Relaxed structures: P4/mmm MnPd(110) on Fm-3m Cu(110)

3 cells of MnPd(110) on 5 of Cu(110), with [001] along [001]; the film is strained by +4.7% and −0.8% in the plane and −2.1% along its normal. The learned potential PET-MAD placed the film on the substrate, for up to three pairs of terminations. DFT then relaxed up to 6 Å on each side of the interface, with the rest of the substrate held and the rest of the film rigid, and the same atoms of each slab alone.

The interface (50 Cu, 18 Mn and 18 Pd atoms), relaxed in r2SCAN+rVV10:
86
Lattice="0 3.5694 0 -12.6197 0 0 0 0 36" pbc="T T F"
Cu -11.354 1.783 6.502
Cu -8.83 1.783 6.502
Cu -6.306 1.783 6.502
Cu -3.782 1.783 6.502
Cu -1.258 1.783 6.502
Cu -12.616 3.568 7.638
Cu -10.092 3.568 7.638
Cu -7.568 3.568 7.638
Cu -5.044 3.568 7.638
Cu -2.52 3.568 7.638
Cu -11.353 1.785 8.935
Cu -8.829 1.785 8.935
Cu -6.305 1.785 8.935
Cu -3.781 1.785 8.935
Cu -1.257 1.785 8.935
Cu -12.618 0 10.17
Cu -10.094 0 10.17
Cu -7.57 0 10.17
Cu -5.046 0 10.17
Cu -2.523 0 10.17
Cu -11.358 1.785 11.408
Cu -8.834 1.785 11.408
Cu -6.31 1.785 11.408
Cu -3.786 1.785 11.408
Cu -1.262 1.785 11.408
Cu -10.098 3.568 12.664
Cu -7.575 3.568 12.673
Cu -5.046 3.568 12.66
Cu -2.526 3.568 12.689
Cu -0.009 3.568 12.663
Cu -11.367 1.782 13.901
Cu -8.839 1.782 13.936
Cu -6.316 1.782 13.913
Cu -3.785 1.782 13.938
Cu -1.277 1.782 13.95
Cu -5.054 3.566 15.132
Cu -0.018 3.565 15.146
Cu -10.105 3.565 15.152
Cu -7.584 3.565 15.183
Cu -2.534 3.565 15.235
Cu -11.365 1.779 16.397
Cu -6.346 1.78 16.428
Cu -8.849 1.777 16.483
Cu -3.792 1.778 16.491
Cu -1.286 1.777 16.518
Cu -5.12 3.567 17.535
Cu -12.566 3.564 17.573
Cu -10.142 3.561 17.607
Cu -7.591 3.558 17.676
Cu -2.554 3.554 17.778
Mn -11.23 1.763 19.357
Mn -6.875 1.759 19.463
Mn -2.807 1.757 19.613
Pd -9.014 3.536 19.781
Pd -0.795 3.537 19.819
Pd -4.797 3.537 19.891
Mn -9.082 1.75 21.648
Pd -11.19 3.535 21.591
Mn -4.875 1.75 21.737
Mn -0.657 1.75 21.687
Pd -6.962 3.535 21.67
Pd -2.768 3.535 21.761
Mn -11.175 1.75 23.618
Mn -6.994 1.75 23.649
Mn -2.758 1.75 23.686
Pd -9.089 3.534 23.657
Pd -4.884 3.534 23.706
Pd -0.644 3.534 23.682
Mn -9.081 1.749 25.658
Mn -4.874 1.749 25.658
Mn -0.668 1.749 25.658
Pd -11.184 3.534 25.658
Pd -6.978 3.534 25.658
Pd -2.771 3.534 25.658
Mn -11.184 1.749 27.625
Mn -6.978 1.749 27.625
Mn -2.771 1.749 27.625
Pd -9.081 3.534 27.625
Pd -4.874 3.534 27.625
Pd -0.668 3.534 27.625
Mn -9.081 1.749 29.592
Mn -4.874 1.749 29.592
Mn -0.668 1.749 29.592
Pd -11.184 3.534 29.592
Pd -6.978 3.534 29.592
Pd -2.771 3.534 29.592

The strained slab of P4/mmm MnPd(110) alone (18 Mn and 18 Pd atoms), relaxed in r2SCAN+rVV10:
36
Lattice="0 3.5694 0 -12.6197 0 0 0 0 23.04" pbc="T T F"
Mn -11.203 1.735 6.53
Mn -6.996 1.735 6.53
Mn -2.79 1.735 6.53
Pd -9.1 3.52 6.645
Pd -4.893 3.52 6.645
Pd -0.686 3.52 6.645
Mn -9.1 1.735 8.521
Mn -4.893 1.735 8.521
Mn -0.687 1.735 8.521
Pd -11.203 3.52 8.536
Pd -6.996 3.52 8.536
Pd -2.79 3.52 8.536
Mn -11.203 1.735 10.521
Mn -6.996 1.735 10.521
Mn -2.79 1.735 10.521
Pd -9.099 3.52 10.516
Pd -4.893 3.52 10.516
Pd -0.686 3.52 10.516
Mn -9.1 1.735 12.503
Mn -4.893 1.735 12.503
Mn -0.686 1.735 12.503
Pd -11.203 3.52 12.503
Pd -6.996 3.52 12.503
Pd -2.79 3.52 12.503
Mn -11.203 1.735 14.47
Mn -6.996 1.735 14.47
Mn -2.79 1.735 14.47
Pd -9.1 3.52 14.47
Pd -4.893 3.52 14.47
Pd -0.686 3.52 14.47
Mn -9.1 1.735 16.437
Mn -4.893 1.735 16.437
Mn -0.686 1.735 16.437
Pd -11.203 3.52 16.437
Pd -6.996 3.52 16.437
Pd -2.79 3.52 16.437
